Relaxed point defects in YLi3N2 (P-3m1)

Each is one defect in a periodic cell, named by the atoms that it adds and removes. Nearby atoms may have rearranged, and its site needn't be the most stable one. Unless it was free, the lattice is the bulk crystal's, which may come from another functional.

One N vacancy (Li54N35Y18, charge +3), loosely relaxed in r2SCAN:
107
Lattice="10.4064 0 0 5.2032 9.0122 0 0 0 11.3463" pbc="T T T"
N 3.44 2.028 1.421
N 6.963 2.027 1.417
N 5.204 5.005 1.433
N 8.66 4.977 1.415
N 12.149 4.979 1.423
N 6.9 8.021 1.414
N 13.909 8.022 1.42
N 10.403 8.014 1.491
Li 5.203 1.065 1.998
Li 3.486 4.018 2.016
Li 6.925 4.013 2.016
Li 5.202 6.986 2.011
Li 8.621 6.986 2.003
Li 12.189 6.987 1.998
Li 1.946 0.877 2.167
Li 8.451 0.876 2.165
Li 10.405 4.256 2.158
Li 5.204 3.072 2.869
Li 3.516 5.979 2.867
Li 6.878 5.971 2.868
Li 10.408 6.321 2.866
Li 8.946 8.867 2.869
Li 11.86 8.861 2.871
Li 1.871 3.094 2.961
Li 8.543 3.08 2.976
Li 5.189 8.841 2.959
Li 3.499 1.955 3.627
Li 6.905 1.953 3.628
Li 8.698 5.061 3.627
Li 12.108 5.062 3.628
Li 6.995 8.007 3.627
Li 13.807 8.008 3.63
Li 5.198 5.009 3.659
Li 10.409 1.996 3.827
Li 10.401 8.009 3.896
N 1.709 1.018 4.17
N 5.205 0.977 4.209
N 8.705 1.023 4.156
N 3.467 4.008 4.2
N 6.936 4.008 4.201
N 10.405 3.96 4.152
N 5.201 7.01 4.2
N 8.693 7.021 4.213
N 12.116 7.023 4.213
Y 3.439 0.015 5.694
Y 6.957 0.012 5.697
Y 1.749 3.009 5.698
Y 5.201 3.01 5.665
Y 8.653 3.009 5.704
Y 3.472 6.007 5.667
Y 6.93 6.004 5.666
Y 10.405 5.987 5.697
Y 5.197 8.992 5.7
N 3.461 2.004 7.12
N 6.943 2.002 7.117
N 10.406 2.005 7.142
N 5.202 5.005 7.147
N 8.675 5 7.116
N 12.136 5.003 7.118
N 6.934 8.018 7.119
N 10.408 8.009 7.118
N 13.879 8.018 7.117
Li 1.759 0.988 7.722
Li 5.201 1.015 7.688
Li 8.645 0.988 7.723
Li 3.454 3.998 7.716
Li 6.949 3.998 7.719
Li 10.405 4.037 7.723
Li 5.202 7.025 7.72
Li 8.656 7.001 7.686
Li 12.156 7.004 7.689
Li 10.405 0.084 8.46
Li 5.198 3.007 8.476
Li 8.741 2.964 8.464
Li 12.073 2.965 8.458
Li 3.466 6.003 8.48
Li 6.934 6.007 8.484
Li 10.407 6.127 8.498
Li 8.761 8.95 8.499
Li 12.05 8.961 8.501
Li 3.473 1.974 9.246
Li 6.929 1.98 9.249
Li 12.117 5.025 9.248
Li 13.851 8.019 9.248
Li 5.199 5.007 9.283
Li 8.693 5.026 9.251
Li 6.959 8.02 9.252
Li 10.405 2.006 9.386
Li 10.407 8.014 9.367
N 1.705 1.021 9.927
N 5.203 0.998 9.875
N 8.692 1.018 9.921
N 3.457 4.004 9.885
N 6.949 4.004 9.888
N 10.405 3.975 9.93
N 5.205 7.023 9.893
N 8.678 7.017 9.871
N 12.135 7.014 9.872
Y 1.87 3.083 11.23
Y 8.541 3.083 11.236
Y 5.201 8.863 11.234
Y 3.454 0.01 11.333
Y 6.95 0.007 11.331
Y 5.201 2.998 11.337
Y 6.945 6.015 11.34
Y 10.408 5.996 11.333
Y 13.861 6.017 11.336

One N vacancy (Li54N35Y18, charge +1), loosely relaxed in r2SCAN:
107
Lattice="10.4064 0 0 5.2032 9.0122 0 0 0 11.3463" pbc="T T T"
Y 3.46 0.007 -0.001
Y 6.945 0.011 0.004
Y 6.944 6.016 0.007
Y 10.408 6.008 0
N 3.468 2.009 1.449
N 6.942 2.014 1.449
N 5.199 5.01 1.442
N 8.66 4.999 1.434
N 12.143 5.001 1.443
N 6.923 8.009 1.436
N 13.885 8.008 1.448
N 10.402 8.011 1.487
Li 5.208 1.025 2.019
Li 3.493 4.021 2.017
Li 6.911 4.02 2.021
Li 5.202 6.985 2.022
Li 8.65 7.002 2.03
Li 12.161 7 2.02
Li 1.807 0.961 2.099
Li 8.591 0.956 2.102
Li 10.403 4.091 2.099
Li 5.199 3.011 2.839
Li 3.48 6.002 2.844
Li 12.025 8.945 2.85
Li 1.844 3.064 2.852
Li 8.559 3.051 2.871
Li 6.915 5.997 2.854
Li 10.413 6.139 2.852
Li 5.191 8.894 2.871
Li 8.784 8.965 2.853
Li 3.48 1.979 3.635
Li 6.918 1.972 3.636
Li 5.198 5.002 3.633
Li 8.686 5.03 3.632
Li 12.123 5.03 3.632
Li 6.965 8.014 3.632
Li 13.839 8.01 3.635
Li 10.407 2.005 3.684
Li 10.4 8.011 3.713
N 1.732 1.001 4.224
N 5.2 0.991 4.219
N 8.673 1.004 4.225
N 3.463 4.005 4.207
N 6.938 4.003 4.208
N 10.403 4.005 4.224
N 5.201 7.011 4.208
N 8.677 7.012 4.217
N 12.126 7.015 4.218
Y 3.46 0.004 5.683
Y 6.941 0.001 5.682
Y 10.406 0.004 5.671
Y 5.197 3.003 5.671
Y 8.672 3.004 5.673
Y 12.138 3.007 5.667
Y 6.938 6.012 5.669
Y 10.403 6.001 5.683
Y 13.874 6.008 5.668
N 3.467 2.003 7.132
N 6.932 2.007 7.132
N 10.405 2.003 7.144
N 5.202 5.009 7.137
N 8.667 5.011 7.135
N 12.142 5.007 7.132
N 6.936 8.009 7.133
N 10.405 8.012 7.149
N 13.875 8.009 7.131
Li 1.752 0.988 7.722
Li 5.201 1.013 7.71
Li 8.649 0.99 7.722
Li 3.462 4.003 7.715
Li 6.946 4.006 7.714
Li 10.403 4.033 7.721
Li 5.204 7.021 7.713
Li 8.664 7.008 7.706
Li 12.15 7.005 7.709
Li 12.099 2.983 8.446
Li 10.399 0.037 8.464
Li 5.212 3.009 8.49
Li 8.703 2.98 8.459
Li 3.48 6.014 8.489
Li 6.94 6.017 8.488
Li 10.401 6.09 8.513
Li 8.734 8.973 8.515
Li 12.077 8.976 8.513
Li 3.47 1.989 9.273
Li 6.933 1.985 9.28
Li 10.402 2.002 9.344
Li 5.209 5.01 9.298
Li 8.683 5.017 9.276
Li 12.13 5.022 9.27
Li 6.95 8.018 9.279
Li 13.857 8.018 9.28
Li 10.405 8.013 9.358
N 1.717 1.011 9.919
N 5.199 0.998 9.894
N 8.679 1.007 9.915
N 3.467 4.003 9.908
N 6.937 3.996 9.9
N 10.411 3.99 9.92
N 5.194 7.016 9.895
N 8.672 7.011 9.891
N 12.134 7.014 9.892
Y 5.213 3.005 11.336
Y 1.829 3.059 11.255
Y 8.604 3.066 11.267
Y 13.869 6.017 11.336
Y 5.211 8.91 11.273

One Li vacancy (Li53N36Y18, charge -1), loosely relaxed in r2SCAN:
107
Lattice="10.4064 0 0 5.2032 9.0122 0 0 0 11.3463" pbc="T T T"
Y 1.735 3 0.028
Y 5.2 3.011 0.01
Y 8.665 3.003 0.028
Y 3.477 6 0.012
Y 6.926 6.001 0.016
Y 5.204 9.002 0.026
N 3.495 1.976 1.406
N 6.911 1.977 1.406
N 8.682 5.042 1.405
N 12.132 5.043 1.405
N 6.973 8 1.406
N 10.407 8.011 1.445
N 13.841 8.001 1.407
N 10.406 2 1.466
N 5.205 5.005 1.466
Li 1.792 0.966 1.984
Li 5.203 1.005 2.034
Li 8.614 0.967 1.986
Li 10.406 4.072 1.982
Li 8.668 7.006 2.034
Li 12.144 7.007 2.033
Li 3.309 3.913 2.111
Li 7.099 3.911 2.111
Li 5.203 7.197 2.112
Li 5.204 3.065 2.788
Li 3.518 5.979 2.788
Li 6.885 5.977 2.788
Li 10.409 6.035 2.859
Li 8.695 8.998 2.86
Li 12.115 8.995 2.858
Li 9.281 2.655 3.142
Li 11.549 2.662 3.13
Li 10.409 0.709 3.151
Li 3.414 2.045 3.576
Li 6.994 2.044 3.573
Li 8.662 4.934 3.574
Li 12.15 4.935 3.575
Li 5.201 5.005 3.626
Li 6.869 8.038 3.576
Li 10.405 8.009 3.626
Li 13.942 8.039 3.575
N 1.77 0.98 4.214
N 5.202 0.991 4.202
N 8.636 0.981 4.217
N 3.485 4.015 4.234
N 6.917 4.017 4.237
N 10.404 4.046 4.214
N 5.203 6.983 4.238
N 8.675 7.01 4.202
N 12.133 7.01 4.201
Y 3.464 0.005 5.647
Y 6.943 0.003 5.644
Y 5.198 2.994 5.639
Y 6.94 6.012 5.639
Y 10.409 6.004 5.648
Y 13.871 6.008 5.637
Y 10.407 0.006 5.682
Y 1.73 2.996 5.686
Y 8.674 2.995 5.691
N 3.46 2.001 7.117
N 6.943 2 7.116
N 10.407 2 7.118
N 5.201 5.005 7.119
N 8.676 5 7.116
N 12.137 5 7.116
N 6.933 8.017 7.118
N 10.407 8.011 7.115
N 13.879 8.015 7.115
Li 1.733 1.001 7.721
Li 5.201 1.005 7.695
Li 8.675 1.002 7.723
Li 3.473 4.007 7.694
Li 6.933 4.008 7.695
Li 10.406 4.001 7.718
Li 5.204 7.002 7.697
Li 8.669 7.007 7.69
Li 12.144 7.007 7.694
Li 1.751 3.011 8.539
Li 5.201 3.003 8.503
Li 8.653 3.014 8.543
Li 6.944 6.01 8.499
Li 10.402 6.019 8.477
Li 13.871 6.006 8.503
Li 5.206 8.99 8.548
Li 8.681 8.998 8.481
Li 12.128 9.005 8.48
Li 3.471 1.993 9.305
Li 6.932 1.996 9.306
Li 10.405 2.001 9.315
Li 5.203 5.006 9.291
Li 8.672 5.01 9.305
Li 12.135 5.01 9.303
Li 6.942 8.006 9.307
Li 10.405 8.008 9.278
Li 13.868 8.007 9.305
N 1.727 1.004 9.886
N 5.204 0.998 9.859
N 8.679 1.004 9.887
N 3.464 4.002 9.879
N 6.94 4.002 9.878
N 10.405 3.997 9.886
N 5.202 7.012 9.879
N 8.673 7.009 9.856
N 12.14 7.008 9.859
Y 10.405 6.019 11.328
Y 8.681 9.007 11.327
Y 12.128 9.006 11.325

One Y vacancy (Li54N36Y17, charge -3), relaxed in r2SCAN:
107
Lattice="10.4064 0 0 5.2032 9.0122 0 0 0 11.3463" pbc="T T T"
Y 12.103 2.942 -0.001
Y 5.195 3.002 0.013
Y 8.599 9.009 0.004
Li 5.202 9.011 1.091
N 3.459 1.998 1.437
N 6.947 1.994 1.44
N 5.201 5.02 1.443
N 10.405 2.098 1.522
N 8.685 5.015 1.455
N 12.123 5.013 1.452
N 7.018 7.963 1.521
N 10.4 7.995 1.457
N 13.796 7.965 1.52
Li 10.403 4.068 1.993
Li 8.723 6.976 1.994
Li 12.092 6.982 1.997
Li 1.675 0.968 2.09
Li 5.199 0.951 2.052
Li 8.735 0.965 2.086
Li 3.422 4.031 2.051
Li 6.982 4.031 2.05
Li 5.201 7.084 2.086
Li 5.204 3.009 2.824
Li 8.831 3.003 2.845
Li 11.974 3.007 2.847
Li 7.012 6.146 2.845
Li 13.801 6.14 2.842
Li 8.592 8.865 2.848
Li 12.214 8.884 2.84
Li 10.407 6.007 2.894
Li 10.404 1.727 3.561
Li 3.444 1.987 3.584
Li 6.96 1.99 3.587
Li 5.201 5.033 3.587
Li 8.657 4.999 3.636
Li 12.153 4.999 3.637
Li 10.406 8.024 3.637
Li 6.7 8.147 3.562
Li 14.1 8.142 3.562
N 5.2 1.008 4.22
N 3.477 4.002 4.218
N 6.928 4.003 4.22
N 10.401 4.019 4.211
N 8.681 7 4.212
N 12.132 7.004 4.214
N 1.767 1.022 4.275
N 8.637 1.02 4.277
N 5.198 6.968 4.275
Y 5.2 3.005 5.638
Y 3.453 0.002 5.675
Y 10.404 0.001 5.669
Y 1.726 2.989 5.675
Y 8.678 2.992 5.669
Y 3.476 6.022 5.668
Y 6.93 6.019 5.672
Y 10.404 6.008 5.701
Y 12.154 9.01 5.67
N 3.475 2.009 7.125
N 6.927 2.009 7.132
N 10.407 2.043 7.066
N 5.203 4.992 7.129
N 8.677 5.01 7.12
N 12.133 5.008 7.126
N 6.971 7.991 7.067
N 10.405 8.006 7.121
N 13.84 7.991 7.067
Li 5.201 0.987 7.702
Li 3.453 4.013 7.703
Li 6.95 4.013 7.704
Li 1.505 0.869 7.779
Li 8.908 0.864 7.779
Li 10.405 3.979 7.753
Li 8.647 7.021 7.754
Li 12.163 7.024 7.757
Li 5.202 7.287 7.78
Li 5.2 3.005 8.446
Li 3.392 0.128 8.501
Li 7.015 0.147 8.49
Li 1.805 2.872 8.499
Li 8.594 2.866 8.495
Li 3.633 6.006 8.492
Li 6.774 6.009 8.494
Li 10.403 6.003 8.518
Li 10.405 1.928 9.255
Li 3.515 2.03 9.344
Li 6.884 2.036 9.347
Li 5.203 4.944 9.347
Li 8.625 4.981 9.29
Li 12.185 4.982 9.29
Li 6.873 8.046 9.255
Li 13.93 8.043 9.251
Li 10.406 8.06 9.289
N 1.812 1.048 9.818
N 8.586 1.05 9.821
N 5.2 6.912 9.819
N 5.204 1.02 9.885
N 3.483 3.996 9.889
N 6.923 3.996 9.885
N 10.405 3.994 9.895
N 8.659 7.015 9.895
N 12.151 7.013 9.9
Li 10.405 0.001 10.25
Y 7.012 0.005 11.337
Y 8.705 2.942 11.341
Y 10.408 6.006 11.328
Y 6.899 6.07 11.342
Y 13.912 6.074 11.339

One interstitial N atom (Li54N37Y18, charge +1, atomic moments summing to 1.5 μB), loosely relaxed in r2SCAN:
109
Lattice="10.4064 0 0 5.2032 9.0122 0 0 0 11.3463" pbc="T T T"
Y 6.939 6.046 -0.001
Y 10.414 5.986 -0.001
N 3.543 2.038 1.435
N 5.211 5.042 1.436
N 8.671 5.002 1.424
N 12.167 5.021 1.429
N 6.932 8.014 1.435
N 13.873 7.992 1.448
N 6.854 2.037 1.451
N 11.01 2.081 1.501
N 10.404 8.007 1.493
N 9.758 1.913 1.698
Li 5.2 1.043 1.975
Li 3.527 4.058 2.017
Li 6.899 4.062 2.018
Li 5.209 7.027 2.043
Li 8.661 6.994 2.021
Li 12.162 6.993 2.013
Li 1.98 0.906 2.122
Li 10.412 4.026 2.086
Li 8.353 0.855 2.164
Li 10.341 0.03 2.838
Li 1.927 3.004 2.764
Li 5.22 3.001 2.78
Li 8.455 2.967 2.813
Li 3.488 6.041 2.844
Li 10.419 6.051 2.826
Li 6.927 6.047 2.874
Li 11.82 8.849 2.927
Li 8.926 8.89 2.898
Li 5.202 4.995 3.63
Li 8.682 4.988 3.616
Li 12.138 5 3.618
Li 13.824 8.021 3.648
Li 6.946 8.05 3.62
Li 6.867 1.942 3.679
Li 3.519 1.963 3.651
Li 10.392 2.05 3.685
Li 10.375 7.896 3.818
N 5.191 0.928 4.22
N 1.726 1.008 4.227
N 3.474 3.995 4.206
N 6.93 3.985 4.205
N 10.406 4.01 4.225
N 5.194 7.01 4.209
N 8.654 6.995 4.211
N 12.124 6.998 4.219
N 8.645 0.988 4.276
Y 1.736 2.998 5.637
Y 3.455 0.002 5.699
Y 10.398 0.001 5.66
Y 5.199 3.013 5.676
Y 8.658 2.995 5.664
Y 3.473 6.01 5.665
Y 6.934 6.015 5.662
Y 10.406 5.956 5.698
Y 12.137 9.005 5.712
N 3.459 2.011 7.117
N 6.941 2.014 7.133
N 10.407 2 7.142
N 5.204 5.009 7.132
N 8.674 5.005 7.135
N 12.137 4.998 7.127
N 6.939 8.004 7.139
N 10.403 8.007 7.15
N 13.876 8.003 7.144
Li 1.748 0.988 7.713
Li 5.201 1.03 7.716
Li 8.659 0.989 7.718
Li 3.467 4.022 7.702
Li 6.95 4.024 7.707
Li 10.405 4.01 7.723
Li 5.208 7.028 7.709
Li 8.678 7.004 7.69
Li 12.146 6.994 7.705
Li 1.732 2.982 8.4
Li 10.41 0.045 8.493
Li 8.679 2.979 8.453
Li 5.212 3.088 8.495
Li 3.485 6.025 8.491
Li 6.967 6.047 8.479
Li 10.396 6.053 8.509
Li 8.712 8.955 8.511
Li 12.087 8.959 8.515
Li 3.5 1.985 9.235
Li 6.921 1.986 9.258
Li 10.42 2.028 9.325
Li 8.678 5.017 9.278
Li 12.142 5.029 9.253
Li 5.224 5.05 9.299
Li 6.942 8.031 9.296
Li 10.404 8.005 9.328
Li 13.874 8.031 9.291
N 3.507 4.035 9.849
N 1.745 1.021 9.887
N 5.21 0.989 9.88
N 8.686 1.026 9.907
N 6.942 4.011 9.879
N 10.417 4.003 9.919
N 8.677 7.02 9.877
N 12.139 7.027 9.882
N 5.209 7.059 9.908
Y 1.896 3.081 11.207
Y 3.485 0.01 11.333
Y 6.928 0.008 11.338
Y 5.231 3.019 11.329
Y 8.568 3.062 11.259
Y 13.896 6.055 11.34
Y 5.207 8.993 11.307

One interstitial N atom (Li54N37Y18, charge -1), loosely relaxed in r2SCAN:
109
Lattice="10.4064 0 0 5.2032 9.0122 0 0 0 11.3463" pbc="T T T"
Y 8.734 3.006 0
Y 10.419 6.01 0.017
Y 6.971 6.057 0.005
Y 15.592 8.996 0.016
Y 3.463 0.092 0.098
Y 1.812 2.95 0.101
N 3.901 2.251 1.064
N 6.998 2.024 1.46
N 10.298 1.989 1.498
N 5.258 5.043 1.457
N 8.715 5.026 1.453
N 12.175 5.001 1.453
N 6.877 7.917 1.504
N 10.422 8.036 1.452
N 13.864 7.999 1.478
N 2.912 1.669 1.857
Li 5.162 1.024 2.042
Li 8.641 1.001 2.018
Li 3.487 3.97 2.039
Li 7.02 4.051 2.022
Li 5.193 6.973 2.018
Li 12.153 7.017 2.035
Li 1.399 0.812 2.136
Li 10.437 4.001 2.066
Li 8.692 7.025 2.061
Li 5.323 3.063 2.579
Li 6.895 0.026 2.824
Li 8.712 2.964 2.783
Li 3.468 5.974 2.827
Li 6.937 6.06 2.788
Li 3.217 0.005 2.926
Li 1.656 2.793 2.95
Li 10.456 6.028 2.875
Li 15.296 8.822 2.947
Li 6.937 2.013 3.624
Li 12.149 4.927 3.621
Li 5.214 4.993 3.621
Li 8.669 4.999 3.623
Li 10.341 8.05 3.618
Li 10.329 1.925 3.695
Li 3.462 1.982 3.737
Li 13.739 7.934 3.711
Li 6.828 7.972 3.701
N 8.635 0.946 4.238
N 5.196 0.998 4.228
N 3.463 3.986 4.229
N 6.948 4.007 4.218
N 10.396 3.968 4.235
N 5.137 6.999 4.239
N 8.634 7.014 4.232
N 12.085 6.973 4.22
N 1.666 0.956 4.36
Y 5.217 2.998 5.607
Y 6.911 0.014 5.684
Y 8.652 3.007 5.682
Y 12.109 2.976 5.727
Y 3.467 5.979 5.684
Y 6.941 5.981 5.682
Y 10.395 6 5.671
Y 8.64 8.991 5.727
Y 15.578 8.993 5.734
N 3.474 2.003 7.129
N 6.931 2.003 7.095
N 5.204 4.992 7.09
N 8.682 5.007 7.119
N 12.133 5.018 7.13
N 10.417 7.992 7.13
N 13.867 8.002 7.147
N 10.391 2.003 7.153
N 6.935 7.991 7.151
Li 5.206 0.993 7.696
Li 8.65 1.014 7.741
Li 3.464 4.007 7.697
Li 6.959 4.014 7.703
Li 10.438 4.013 7.731
Li 5.207 6.979 7.741
Li 8.699 7.027 7.73
Li 12.164 7.02 7.695
Li 1.743 1.002 7.766
Li 5.193 2.997 8.363
Li 8.721 3.078 8.535
Li 7.034 6.007 8.54
Li 10.487 6.049 8.5
Li 13.815 5.953 8.534
Li 12.067 8.982 8.536
Li 15.56 8.981 8.545
Li 3.525 0.022 8.624
Li 1.784 3.032 8.631
Li 6.979 2.003 9.233
Li 5.227 5.037 9.231
Li 3.52 2.027 9.339
Li 10.436 2.001 9.319
Li 8.735 5.037 9.319
Li 6.955 8.031 9.317
Li 13.852 7.993 9.302
Li 12.134 4.995 9.36
Li 10.399 8.002 9.361
N 5.283 0.988 9.8
N 3.502 4.077 9.798
N 7.032 4.055 9.805
N 1.776 1.021 9.927
N 8.704 0.991 9.897
N 10.438 4.003 9.899
N 5.214 7.036 9.895
N 8.689 7.03 9.898
N 12.143 7.005 9.892
Y 5.337 3.085 11.165
Y 6.932 0.03 11.341
Y 3.499 5.984 11.343

One interstitial N atom (Li54N37Y18, charge +2, atomic moments summing to 0.7 μB), loosely relaxed in r2SCAN:
109
Lattice="10.4064 0 0 5.2032 9.0122 0 0 0 11.3463" pbc="T T T"
N 3.54 2.037 1.429
N 6.868 2.041 1.432
N 5.201 5.04 1.429
N 8.649 5.003 1.422
N 12.149 4.999 1.425
N 6.932 7.991 1.427
N 13.878 8.005 1.428
N 10.407 8 1.489
N 9.805 2.021 1.665
N 11.034 1.97 1.725
Li 5.206 1.043 1.967
Li 3.517 4.058 2.013
Li 6.881 4.059 2.01
Li 5.199 7.018 2.039
Li 8.649 6.989 2.009
Li 12.167 6.989 2.005
Li 2.054 0.855 2.118
Li 8.374 0.873 2.118
Li 10.405 4.068 2.129
Li 1.961 2.997 2.836
Li 5.202 3.006 2.783
Li 8.441 3.013 2.82
Li 10.411 6.128 2.833
Li 3.486 6.03 2.864
Li 6.913 6.027 2.855
Li 8.986 8.849 2.908
Li 11.848 8.854 2.901
Li 5.217 9.007 2.876
Li 5.201 4.995 3.629
Li 8.683 5.014 3.621
Li 12.126 5.008 3.618
Li 6.979 8.025 3.622
Li 13.84 8.034 3.617
Li 3.533 1.943 3.658
Li 6.876 1.946 3.655
Li 10.398 2.077 3.741
Li 10.413 7.917 3.854
N 5.204 0.932 4.217
N 1.723 1.013 4.192
N 8.682 1.014 4.192
N 3.473 3.991 4.203
N 6.929 3.995 4.201
N 10.406 4.023 4.242
N 5.203 7.018 4.206
N 8.673 7.009 4.214
N 12.145 7.007 4.213
Y 1.746 3.02 5.672
Y 5.202 3.015 5.665
Y 8.655 3.022 5.665
Y 3.473 6.016 5.657
Y 6.928 6.015 5.655
Y 10.401 5.966 5.689
Y 8.674 9.004 5.709
Y 12.142 9.01 5.707
Y 15.603 9.01 5.676
N 3.458 2.011 7.116
N 6.947 2.012 7.119
N 10.405 1.997 7.131
N 5.203 5.01 7.139
N 8.674 5.002 7.131
N 12.134 5.003 7.13
N 6.937 8.011 7.124
N 10.403 8.023 7.128
N 13.874 8.012 7.126
Li 1.747 0.99 7.713
Li 5.204 1.031 7.706
Li 8.656 0.992 7.712
Li 3.459 4.02 7.706
Li 6.945 4.019 7.705
Li 10.403 4.008 7.725
Li 5.2 7.029 7.713
Li 8.67 6.997 7.697
Li 12.137 7.002 7.694
Li 8.683 2.973 8.441
Li 12.122 2.977 8.446
Li 10.4 0.059 8.484
Li 5.204 3.067 8.483
Li 6.945 6.033 8.478
Li 13.855 6.034 8.476
Li 10.405 6.054 8.514
Li 8.733 8.957 8.505
Li 12.087 8.964 8.508
Li 3.487 1.978 9.244
Li 6.912 1.979 9.247
Li 10.402 2.023 9.347
Li 5.198 5.048 9.289
Li 8.674 5.024 9.265
Li 12.131 5.022 9.266
Li 6.941 8.032 9.28
Li 10.407 7.999 9.326
Li 13.867 8.029 9.282
N 1.72 1.027 9.916
N 5.199 0.982 9.869
N 8.675 1.021 9.906
N 3.464 4.005 9.874
N 6.926 4.003 9.869
N 10.403 3.984 9.934
N 8.673 7.022 9.868
N 12.136 7.02 9.871
N 5.199 7.051 9.907
Y 1.885 3.074 11.241
Y 8.514 3.074 11.234
Y 6.922 0.002 11.323
Y 5.204 3.011 11.324
Y 6.932 6.046 11.335
Y 10.404 5.979 11.342
Y 13.881 6.043 11.34
Y 5.2 8.958 11.293
Y 8.689 9.01 11.322

One interstitial Li atom (Li55N36Y18, charge +1), loosely relaxed in r2SCAN:
109
Lattice="10.4064 0 0 5.2032 9.0122 0 0 0 11.3463" pbc="T T T"
Y 5.212 3 0.007
Y 8.673 3.001 0.008
Y 6.943 6.007 0.01
Li 1.745 0.978 0.781
N 5.206 4.996 1.446
N 8.669 4.995 1.445
N 12.142 4.998 1.449
N 10.406 8.005 1.441
N 13.875 8.004 1.445
N 3.405 1.954 1.469
N 6.938 2.005 1.451
N 10.467 1.951 1.466
N 6.934 8.071 1.473
Li 5.213 1.031 2.041
Li 8.663 1.032 2.046
Li 3.514 3.98 2.038
Li 6.938 4.011 2.02
Li 10.368 3.983 2.043
Li 5.227 6.971 2.042
Li 8.653 6.976 2.042
Li 12.141 7.003 2.043
Li 1.717 1.027 2.525
Li 8.744 8.961 2.643
Li 12.147 3.144 2.697
Li 15.517 8.944 2.666
Li 3.468 5.984 2.827
Li 10.408 5.99 2.836
Li 12.138 9.002 2.834
Li 5.266 3.021 2.889
Li 8.609 3.026 2.891
Li 6.942 5.971 2.898
Li 3.488 2.005 3.631
Li 10.384 2.007 3.634
Li 6.938 7.996 3.634
Li 10.403 8 3.635
Li 13.867 7.994 3.639
Li 6.938 1.976 3.655
Li 5.194 5.006 3.65
Li 8.683 5.006 3.654
Li 12.14 5.022 3.654
N 5.212 0.999 4.218
N 8.662 0.997 4.218
N 3.471 4.006 4.213
N 6.938 3.995 4.211
N 10.401 4.005 4.213
N 5.204 6.992 4.217
N 8.668 6.99 4.216
N 12.138 7.005 4.217
N 1.732 0.995 4.37
Y 1.736 2.999 5.641
Y 5.203 9.007 5.637
Y 8.673 9.007 5.634
Y 5.207 3 5.685
Y 8.671 3 5.688
Y 3.468 6.004 5.674
Y 6.941 6.002 5.688
Y 10.407 6.004 5.674
Y 12.142 9 5.673
N 6.938 1.995 7.139
N 5.199 5.002 7.137
N 8.677 5.001 7.139
N 12.14 4.994 7.131
N 10.403 8.005 7.127
N 13.879 8.005 7.13
N 3.473 1.997 7.155
N 10.402 1.999 7.157
N 6.938 7.998 7.159
Li 1.732 0.997 7.683
Li 5.203 0.997 7.696
Li 8.677 0.998 7.695
Li 3.473 3.993 7.698
Li 6.94 4.004 7.74
Li 10.406 3.994 7.696
Li 5.207 7.004 7.697
Li 8.672 7.003 7.697
Li 12.142 7.003 7.725
Li 12.139 3.018 8.415
Li 8.682 8.998 8.396
Li 15.594 8.995 8.411
Li 6.944 0.071 8.489
Li 5.163 2.968 8.498
Li 8.723 2.966 8.5
Li 3.533 5.961 8.487
Li 10.343 5.956 8.494
Li 6.939 6.071 8.502
Li 12.142 5.047 9.232
Li 10.45 7.977 9.221
Li 13.834 7.976 9.228
Li 3.439 1.979 9.317
Li 6.941 2.027 9.304
Li 10.439 1.976 9.323
Li 5.233 4.985 9.302
Li 8.641 4.982 9.304
Li 6.937 8.046 9.323
N 5.22 0.987 9.883
N 8.656 0.984 9.885
N 3.47 4.012 9.888
N 6.935 3.995 9.934
N 10.405 4.014 9.889
N 5.19 6.992 9.885
N 8.685 6.991 9.885
N 12.139 7.001 9.906
N 1.736 0.991 9.999
Y 12.144 3.155 11.246
Y 8.825 8.926 11.228
Y 15.466 8.924 11.242
Y 3.466 6.002 11.33
Y 10.411 6.001 11.336
Y 12.142 8.999 11.335
